Relaxed structures: P-3m1 SrMg2As2(10-11) on I-42d CuInSe2(110)

4 cells of SrMg2As2(10-11) on 3 of CuInSe2(110), with [11-2-3] along [1-10]; the film is strained by +2.4% and −4.9% in the plane and +0.6% along its normal. The learned potential PET-MAD placed the film on the substrate, for up to three pairs of terminations. DFT then relaxed up to 6 Å on each side of the interface, with the rest of the substrate held and the rest of the film rigid, and the same atoms of each slab alone.

The interface (48 As, 33 Cu, 33 In, 48 Mg, 66 Se and 24 Sr atoms), relaxed in r2SCAN+rVV10:
252
Lattice="4.7131 6.689 0 -16.5965 6.689 0 0 0 56" pbc="T T F"
Se -14.044 7.616 7.249
Se -6.941 7.616 7.249
Se 0.162 7.616 7.249
Se -9.491 4.078 7.416
Se -2.388 4.078 7.416
Se -11.881 10.767 7.416
Cu -4.436 3.074 8.138
In -16.115 6.515 8.121
In -9.012 6.515 8.121
In -1.908 6.515 8.121
Cu -13.929 9.763 8.138
Cu -6.826 9.763 8.138
Cu -13.288 6.815 9.358
Cu -6.184 6.815 9.358
Cu 0.919 6.815 9.358
Se -5.91 4.343 9.462
Se 1.193 4.343 9.462
Se -8.3 11.032 9.462
In -1.187 3.265 9.563
In -10.681 9.954 9.563
In -3.577 9.954 9.563
Se -1.371 0.689 9.694
Se -10.864 7.378 9.694
Se -3.761 7.378 9.694
Se -14.312 7.451 11.462
Se -7.209 7.451 11.462
Se -0.105 7.451 11.462
In -4.744 3.377 11.585
In 2.359 3.377 11.585
Cu -9.502 6.684 11.569
Cu -2.399 6.684 11.569
Cu 4.705 6.684 11.569
In -7.134 10.066 11.585
Se -9.405 4.273 11.72
Se -2.302 4.273 11.72
Se -11.795 10.962 11.72
Se -1.115 0.937 13.51
Se -10.609 7.626 13.51
Se -3.506 7.626 13.51
Cu -8.298 3.344 13.634
Cu -1.195 3.345 13.634
In -13.045 6.689 13.634
In -5.942 6.689 13.634
In 1.161 6.689 13.634
Cu -10.688 10.034 13.634
Se -6.005 4.08 13.757
Se 1.099 4.08 13.757
Se -8.395 10.769 13.757
Se -9.556 4.08 15.556
Se -2.453 4.08 15.556
Se -11.946 10.769 15.556
In 0 0 15.68
Cu -4.747 3.345 15.68
Cu 2.357 3.344 15.68
In -9.493 6.689 15.68
In -2.39 6.689 15.68
Cu -7.137 10.034 15.68
Se -14.16 7.626 15.803
Se -7.057 7.626 15.803
Se 0.046 7.626 15.803
Se -5.862 4.282 17.602
Se 1.241 4.282 17.602
Se -8.252 10.971 17.602
In -8.298 3.344 17.725
In -1.195 3.345 17.725
Cu -13.045 6.689 17.725
Cu -5.942 6.689 17.725
Cu 1.161 6.689 17.725
In -10.688 10.034 17.725
Se -1.258 0.735 17.849
Se -10.751 7.424 17.849
Se -3.648 7.424 17.849
Se -14.303 7.424 19.647
Se -7.2 7.424 19.647
Se -0.096 7.424 19.647
Cu 0 0 19.771
In -4.747 3.345 19.771
In 2.357 3.344 19.771
Cu -9.493 6.689 19.771
Cu -2.39 6.689 19.771
In -7.137 10.034 19.771
Se -9.414 4.282 19.894
Se -2.311 4.282 19.894
Se -11.804 10.971 19.894
Se -1.115 0.937 21.693
Se -10.609 7.626 21.693
Se -3.506 7.626 21.693
Cu -8.298 3.344 21.817
Cu -1.195 3.345 21.817
In -13.045 6.689 21.817
In -5.942 6.689 21.817
In 1.161 6.689 21.817
Cu -10.688 10.034 21.817
Se -6.005 4.08 21.94
Se 1.099 4.08 21.94
Se -8.395 10.769 21.94
Se -2.524 4.157 23.637
Se -11.979 10.736 23.691
Se -9.505 4.027 23.787
In 4.673 6.642 23.837
Cu 2.332 3.352 23.877
In -9.508 6.646 23.857
In -2.425 6.741 23.938
Se -14.241 7.646 23.918
Se -0.007 7.725 23.908
Cu -4.799 3.434 23.952
Se -7.051 7.599 24.004
Cu -7.135 10.042 23.967
Se 1.191 4.481 25.645
In -1.174 3.408 25.708
Cu 1.119 6.878 25.816
Se -8.352 11.129 25.765
Se -1.265 0.838 25.939
Se -10.952 7.42 25.908
In -10.707 10.028 25.855
In -8.147 3.326 25.961
Se -5.727 4.255 26.007
Cu -5.817 6.702 25.951
Cu -13.316 6.915 25.979
Se -3.533 7.397 26.255
In -6.874 9.318 26.893
Cu -9.52 6.128 27.212
Cu -16.034 6.846 27.282
Se -7.457 7.011 27.778
Se -11.796 11.284 27.815
In 2.26 3.861 27.93
Se -2.232 4.236 27.897
Se 0.102 7.4 27.876
Se -14.111 7.931 27.943
Se -9.66 3.949 28.045
In -4.681 3.224 28.318
Cu -2.109 6.612 28.427
Mg -0.606 3.989 30.006
Mg -12.742 8.759 30.09
Mg -4.568 6.069 30.245
Mg -8.655 7.477 30.157
As 2.021 4.342 30.544
As -2.075 6.234 30.845
As -10.31 9.417 30.782
Sr -11.596 12.359 30.805
As -5.281 3.662 30.923
Sr 0.811 7.308 30.873
Sr -3.464 9.23 30.918
As -6.179 7.938 30.954
Sr -7.526 10.787 31.066
As -1.177 1.859 31.324
As -9.446 5.318 31.38
As -13.585 6.833 31.523
Mg 1.334 2.142 32.05
Mg -2.781 3.894 32.039
Mg -7.014 5.736 32.115
Mg -11.065 7.26 32.192
Mg -1.939 6.649 33.444
Mg -10.198 9.923 33.41
Mg 2.248 4.929 33.451
Mg -6.018 8.311 33.52
As 0.593 6.938 34.131
As -11.857 11.945 34.128
As -3.512 8.653 34.196
As -7.694 10.285 34.214
Sr -1.307 1.472 34.422
Sr -5.455 3.146 34.492
Sr -9.605 4.843 34.482
Sr -13.753 6.48 34.514
As 1.486 2.747 34.677
As -2.679 4.402 34.663
As -6.776 6.037 34.731
As -10.95 7.747 34.787
Mg -0.149 4.737 35.456
Mg -4.299 6.409 35.456
Mg -8.448 8.081 35.456
Mg -12.597 9.753 35.456
Mg 0.738 7.361 36.842
Mg -3.411 9.034 36.842
Mg -7.56 10.706 36.842
Mg -11.709 12.378 36.842
As -1.472 1.004 37.603
As -5.621 2.676 37.603
As -9.771 4.348 37.603
As -13.92 6.021 37.603
Sr 1.324 2.241 37.854
Sr -2.825 3.913 37.854
Sr -6.974 5.585 37.854
Sr -11.123 7.258 37.854
As -0.026 5.151 38.105
As -4.175 6.824 38.105
As -8.324 8.496 38.105
As -12.473 10.168 38.105
Mg 2.48 5.482 38.865
Mg -1.669 7.155 38.865
Mg -5.818 8.827 38.865
Mg -9.967 10.499 38.865
Mg -1.346 1.418 40.251
Mg -5.495 3.09 40.251
Mg -9.644 4.763 40.251
Mg -13.793 6.435 40.251
As 1.157 1.75 41.012
As -2.992 3.422 41.012
As -7.141 5.095 41.012
As -11.29 6.767 41.012
Sr -0.196 4.659 41.263
Sr -4.345 6.331 41.263
Sr -8.494 8.004 41.263
Sr -12.643 9.676 41.263
As 2.603 5.897 41.514
As -1.546 7.57 41.514
As -5.695 9.242 41.514
As -9.844 10.914 41.514
Mg 0.96 7.901 42.275
Mg -3.189 9.573 42.275
Mg -7.338 11.245 42.275
Mg -11.487 12.918 42.275
Mg 1.283 2.164 43.66
Mg -2.866 3.836 43.66
Mg -7.015 5.509 43.66
Mg -11.164 7.181 43.66
As -0.356 4.178 44.371
As -4.505 5.85 44.371
As -8.654 7.522 44.371
As -12.804 9.194 44.371
Sr 2.444 5.414 44.647
Sr -1.705 7.086 44.647
Sr -5.854 8.758 44.647
Sr -10.003 10.431 44.647
As -3.619 1.636 44.95
As -7.768 3.308 44.95
As -11.917 4.981 44.95
As -16.066 6.653 44.95
Mg -1.108 1.99 45.697
Mg -5.257 3.662 45.697
Mg -9.406 5.335 45.697
Mg -13.556 7.007 45.697
Mg -0.2 4.671 46.979
Mg -4.349 6.343 46.979
Mg -8.498 8.016 46.979
Mg -12.647 9.688 46.979
As 2.29 4.979 47.788
As -1.859 6.652 47.788
As -6.008 8.324 47.788
As -10.157 9.996 47.788
Sr 0.918 7.821 48.092
Sr -3.231 9.493 48.092
Sr -7.38 11.165 48.092
Sr -11.53 12.837 48.092
As -1.003 2.419 48.365
As -5.152 4.091 48.365
As -9.302 5.764 48.365
As -13.451 7.436 48.365
Mg 1.516 2.766 48.774
Mg -2.633 4.438 48.774
Mg -6.782 6.111 48.774
Mg -10.931 7.783 48.774

The strained slab of P-3m1 SrMg2As2(10-11) alone (48 As, 48 Mg and 24 Sr atoms), relaxed in r2SCAN+rVV10:
120
Lattice="4.7131 6.689 0 -16.5965 6.689 0 0 0 32" pbc="T T F"
Mg -0.378 4.141 6.785
Mg -4.529 5.813 6.786
Mg -8.677 7.485 6.784
Mg -12.827 9.159 6.786
As 2.14 4.488 7.194
As -2.01 6.159 7.194
As -6.159 7.832 7.195
As -10.307 9.504 7.194
Sr 0.781 7.447 7.466
Sr -3.368 9.12 7.464
Sr -7.517 10.791 7.468
Sr -11.666 12.464 7.465
As -1.154 1.925 7.771
As -5.303 3.598 7.772
As -9.452 5.271 7.77
As -13.601 6.943 7.772
Mg 1.336 2.235 8.582
Mg -2.812 3.906 8.582
Mg -6.961 5.578 8.582
Mg -11.11 7.251 8.581
Mg 2.245 4.916 9.862
Mg -1.904 6.588 9.861
Mg -6.052 8.26 9.862
Mg -10.202 9.933 9.862
As 0.606 6.942 10.61
As -3.543 8.614 10.609
As -7.692 10.286 10.61
As -11.841 11.958 10.61
Sr -1.308 1.492 10.914
Sr -5.457 3.164 10.914
Sr -9.606 4.836 10.914
Sr -13.755 6.509 10.913
As 1.493 2.728 11.189
As -2.656 4.4 11.188
As -6.805 6.072 11.189
As -10.954 7.744 11.188
Mg -0.146 4.741 11.899
Mg -4.295 6.413 11.899
Mg -8.444 8.085 11.899
Mg -12.593 9.758 11.899
Mg 0.741 7.365 13.285
Mg -3.408 9.038 13.285
Mg -7.557 10.71 13.285
Mg -11.706 12.382 13.285
As -1.469 1.008 14.046
As -5.618 2.68 14.046
As -9.767 4.353 14.046
As -13.916 6.025 14.046
Sr 1.328 2.245 14.297
Sr -2.821 3.917 14.297
Sr -6.971 5.59 14.297
Sr -11.12 7.262 14.297
As -0.022 5.156 14.547
As -4.172 6.828 14.547
As -8.321 8.5 14.547
As -12.47 10.173 14.547
Mg 2.483 5.487 15.308
Mg -1.666 7.159 15.308
Mg -5.815 8.831 15.308
Mg -9.964 10.504 15.308
Mg -1.342 1.423 16.694
Mg -5.492 3.095 16.694
Mg -9.641 4.767 16.694
Mg -13.79 6.439 16.694
As 1.161 1.754 17.455
As -2.989 3.426 17.455
As -7.138 5.099 17.455
As -11.287 6.771 17.455
Sr -0.192 4.663 17.706
Sr -4.341 6.336 17.706
Sr -8.49 8.008 17.706
Sr -12.64 9.68 17.706
As 2.607 5.902 17.957
As -1.542 7.574 17.957
As -5.692 9.246 17.957
As -9.841 10.919 17.957
Mg 0.964 7.905 18.717
Mg -3.186 9.577 18.717
Mg -7.335 11.25 18.717
Mg -11.484 12.922 18.717
Mg 1.287 2.168 20.103
Mg -2.862 3.841 20.103
Mg -7.011 5.513 20.103
Mg -11.161 7.185 20.103
As -0.353 4.182 20.814
As -4.502 5.854 20.814
As -8.651 7.526 20.814
As -12.8 9.199 20.814
Sr 2.448 5.418 21.09
Sr -1.701 7.09 21.09
Sr -5.851 8.763 21.09
Sr -10 10.435 21.09
As -3.615 1.641 21.393
As -7.764 3.313 21.393
As -11.913 4.985 21.393
As -16.062 6.657 21.393
Mg -1.105 1.994 22.14
Mg -5.254 3.667 22.14
Mg -9.403 5.339 22.14
Mg -13.552 7.011 22.14
Mg -0.196 4.675 23.422
Mg -4.346 6.348 23.422
Mg -8.495 8.02 23.422
Mg -12.644 9.692 23.422
As 2.294 4.984 24.231
As -1.855 6.656 24.231
As -6.004 8.328 24.231
As -10.153 10 24.231
Sr 0.921 7.825 24.535
Sr -3.228 9.497 24.535
Sr -7.377 11.169 24.535
Sr -11.526 12.842 24.535
As -1 2.423 24.808
As -5.149 4.096 24.808
As -9.298 5.768 24.808
As -13.447 7.44 24.808
Mg 1.52 2.77 25.216
Mg -2.629 4.443 25.216
Mg -6.778 6.115 25.216
Mg -10.928 7.787 25.216
